Relaxed surfaces of TiTa3Sr4O12 (P4/mmm)

Miller indices refer to the conventional cell with roughly a = 4.0 Å, c = 16.1 Å. A slab's termination, or an adsorbate's site, needn't be the most stable one. Unless it was free, the lattice is the bulk crystal's, which may come from another functional.

A (001) slab (24 O, 8 Sr, 6 Ta and 2 Ti atoms), relaxed in r2SCAN with the first 18 atoms held:
40
Lattice="4.0045 0 0 0 8.009 0 0 0 31.4469" pbc="T T F"
Ta 0 0 13.466
O 2.002 0 13.523
O 0 2.002 13.523
Ta 0 4.005 13.466
O 2.002 4.005 13.523
O 0 6.007 13.523
O 0 0 15.504
Sr 2.002 2.002 15.465
O 0 4.005 15.504
Sr 2.002 6.007 15.465
Ta 0 0 17.523
O 2.002 0 17.523
O 0 2.002 17.523
Ta 0 4.005 17.523
O 2.002 4.005 17.523
O 0 6.007 17.523
O 0 0 19.541
O 0 4.005 19.541
Sr 2.002 2.002 7.818
O 0 2.002 9.413
O 2.002 0.053 9.482
O 2.002 3.951 9.482
Ti 0 4.063 9.563
O 0 6.007 9.64
Ti 0 7.951 9.563
Sr 2.002 6.007 11.181
Sr 2.002 2.002 11.304
O 0 0.087 11.496
O 0 3.917 11.496
Sr 2.002 6.007 19.62
Sr 2.002 2.002 19.696
O 0 6.007 21.291
O 0 2.002 21.487
O 2.002 4.048 21.482
O 2.002 7.966 21.482
Ta 0 0.008 21.686
Ta 0 3.997 21.686
O 0 4.433 23.476
Sr 2.002 6.007 23.522
O 0 7.58 23.476

A (001) slab (12 O, 4 Sr, 3 Ta and 1 Ti atoms), relaxed in r2SCAN with the first 10 atoms held:
20
Lattice="4.0045 0 0 0 4.0045 0 0 0 29.5051" pbc="T T F"
Ti 0 0 11.724
O 2.002 0 11.724
O 0 2.002 11.724
Sr 2.002 2.002 13.523
O 0 0 13.727
Ta 0 0 15.692
O 2.002 0 15.748
O 0 2.002 15.748
O 0 0 17.729
Sr 2.002 2.002 17.69
O 2.002 0 7.763
O 0 2.002 7.763
Ta 0 0 7.854
O 0 0 9.727
Sr 2.002 2.002 9.85
O 2.002 0 19.735
O 0 2.002 19.735
Ta 0 0 19.771
O 0 0 21.733
Sr 2.002 2.002 21.651

A (103) slab (48 O, 16 Sr, 12 Ta and 4 Ti atoms), relaxed in r2SCAN with the first 27 atoms held:
80
Lattice="4.0045 0 0 0 20.0456 0 0 0 28.2227" pbc="T T F"
Sr 2.002 9.27 12.139
O 0 19.249 12.106
Ta 0 6.423 12.509
O 2.002 6.423 12.509
O 0 16.446 12.509
Sr 2.002 3.576 12.878
O 0 13.642 12.911
Ta 0 0.776 13.283
O 2.002 0.822 13.317
O 0 10.824 13.302
Sr 2.002 17.886 13.587
O 0 8.039 13.718
O 0 5.223 14.111
Ti 0 15.246 14.111
O 2.002 15.246 14.111
O 0 2.407 14.505
Sr 2.002 12.606 14.636
O 2.002 9.624 14.905
Ta 0 9.67 14.939
O 0 19.667 14.92
Sr 2.002 6.87 15.344
O 0 16.849 15.312
Ta 0 4.023 15.714
O 2.002 4.023 15.714
O 0 14.046 15.714
Sr 2.002 1.176 16.084
O 0 11.242 16.116
O 2.002 19.919 7.67
Ti 0 0.068 7.945
O 0 7.268 7.9
Sr 2.002 5.847 8.283
Sr 2.002 17.371 8.444
O 0 4.414 8.546
Sr 2.002 11.242 8.906
Ta 0 14.37 9.014
O 2.002 14.39 8.967
O 0 1.522 9.078
Ta 0 8.524 9.247
O 2.002 8.697 9.333
O 0 18.842 9.292
O 0 12.527 9.528
O 0 16.219 9.508
Ta 0 3.306 10.024
O 2.002 3.172 10.224
Sr 2.002 0.46 10.488
O 0 10.276 10.691
O 2.002 17.649 10.933
Ti 0 17.684 10.947
O 0 7.676 11.039
O 0 4.723 11.437
Ta 0 12.026 11.601
O 2.002 12.074 11.594
Sr 2.002 14.98 11.615
O 0 1.995 11.74
O 0 8.406 16.385
Sr 2.002 15.514 16.588
O 2.002 18.379 16.568
Ta 0 18.471 16.613
O 0 5.698 16.731
O 0 2.846 17.216
Ti 0 12.758 17.297
O 2.002 12.868 17.252
O 0 0.21 17.412
O 2.002 7.226 17.929
Sr 2.002 10.003 18.031
Ta 0 7.246 18.23
O 0 14.39 18.615
O 2.002 1.609 18.733
O 0 18.052 18.665
O 0 11.855 18.933
Ta 0 1.723 19.002
O 0 8.921 19.01
Ta 0 16.218 19.142
O 2.002 16.174 19.204
Sr 2.002 4.597 19.344
O 0 6.046 19.609
Sr 2.002 13.278 19.674
Sr 2.002 19.2 19.682
O 0 3.26 19.986
O 0 0.364 20.276

A (102) slab (36 O, 12 Sr, 9 Ta and 3 Ti atoms), relaxed in r2SCAN with the first 24 atoms held:
60
Lattice="4.0045 0 0 0 17.9345 0 0 0 26.1558" pbc="T T F"
O 0 0.004 11.283
Sr 2.002 4.444 11.261
O 0 8.985 11.29
Sr 2.002 13.642 11.377
Ta 0 1.761 12.16
O 2.002 1.812 12.186
O 0 6.285 12.18
Ta 0 10.808 12.2
O 2.002 10.757 12.174
O 0 15.252 12.18
Sr 2.002 16.862 12.983
O 0 3.585 13.07
Sr 2.002 8.126 13.099
O 0 12.566 13.077
O 0 0.918 13.977
Ta 0 5.391 13.971
O 2.002 5.391 13.971
O 0 9.863 13.966
Ti 0 14.358 13.971
O 2.002 14.358 13.971
Sr 2.002 2.656 14.844
O 0 7.197 14.873
O 0 16.15 14.866
Sr 2.002 11.854 14.96
O 0 13.996 7.271
Sr 2.002 15.298 7.808
O 0 1.832 7.904
O 0 16.819 8.614
Ta 0 3.498 8.694
O 2.002 3.626 8.687
Ta 0 12.825 8.704
O 0 8.364 8.772
O 2.002 12.735 8.842
Sr 2.002 0.691 9.073
O 0 5.403 9.508
Sr 2.002 9.81 9.452
Ta 0 7.216 10.215
O 0 11.615 10.362
O 2.002 16.072 10.387
Ti 0 16.195 10.381
O 0 2.806 10.46
O 2.002 7.224 10.47
O 0 4.269 15.625
O 2.002 9.023 15.686
O 2.002 0.009 15.751
O 0 13.593 15.833
Ta 0 17.887 15.812
Ta 0 8.954 15.885
O 0 10.898 16.508
Sr 2.002 15.225 16.47
O 0 1.738 16.639
Ti 0 12.509 17.37
O 2.002 3.508 17.482
O 0 8.132 17.542
O 0 16.964 17.498
Ta 0 3.74 17.557
O 2.002 12.825 17.602
Sr 2.002 6.696 17.773
Sr 2.002 1.024 18.275
O 0 5.334 18.462

A (104) slab (48 O, 16 Sr, 12 Ta and 4 Ti atoms), relaxed in r2SCAN with the first 32 atoms held:
80
Lattice="4.0045 0 0 0 22.6733 0 0 0 26.7542" pbc="T T F"
Sr 2.002 16.874 11.814
Ta 0 19.823 11.929
Sr 2.002 22.652 11.924
Ta 0 2.849 11.96
O 2.002 2.849 11.96
Sr 2.002 5.72 11.996
Ta 0 8.549 11.991
O 2.002 8.509 11.951
Ti 0 14.186 11.96
O 2.002 14.186 11.96
O 2.002 19.863 11.969
Sr 2.002 11.498 12.106
O 0 1.435 13.377
O 0 4.278 13.386
O 0 7.094 13.368
O 0 9.939 13.379
O 0 12.772 13.377
O 0 15.604 13.375
O 0 18.449 13.386
O 0 21.265 13.368
Sr 2.002 14.045 14.648
Ta 0 0.02 14.794
O 2.002 0.02 14.794
Sr 2.002 2.891 14.831
Ta 0 5.72 14.826
O 2.002 5.68 14.785
Ti 0 11.357 14.794
O 2.002 11.357 14.794
Ta 0 16.994 14.763
O 2.002 17.034 14.803
Sr 2.002 19.823 14.758
Sr 2.002 8.669 14.94
O 0 1.359 7.723
O 0 4.31 7.738
Sr 2.002 2.781 7.915
O 0 21.064 8.11
Ta 0 0.033 9.013
Ta 0 5.535 9.102
Sr 2.002 14.481 9.084
O 2.002 17.118 9.126
Sr 2.002 20.022 9.083
O 2.002 5.75 9.211
O 2.002 0.005 9.272
Sr 2.002 8.361 9.256
Ti 0 17.073 9.295
O 2.002 11.534 9.479
Ta 0 11.564 9.535
O 0 13.427 9.836
O 0 18.694 10.325
O 0 9.805 10.388
O 0 1.438 10.61
O 0 7.124 10.603
O 0 15.84 10.624
O 0 4.425 10.739
O 0 21.404 10.745
O 0 18.608 15.92
O 0 1.513 16.03
O 0 4.26 16.057
O 0 7.207 16.099
O 0 21.281 16.076
O 0 9.975 16.212
O 0 12.521 16.522
O 0 16.151 16.675
Ta 0 14.316 17.178
O 2.002 14.298 17.233
Sr 2.002 11.209 17.319
O 2.002 2.896 17.445
O 2.002 19.872 17.395
O 2.002 8.713 17.54
Ti 0 8.365 17.558
Ta 0 2.932 17.746
Ta 0 19.933 17.698
Sr 2.002 17.304 17.818
Sr 2.002 0.108 18.413
Sr 2.002 5.809 18.692
O 0 18.368 18.703
O 0 1.489 18.876
O 0 4.391 18.882
O 0 21.317 18.884
O 0 7.319 18.953
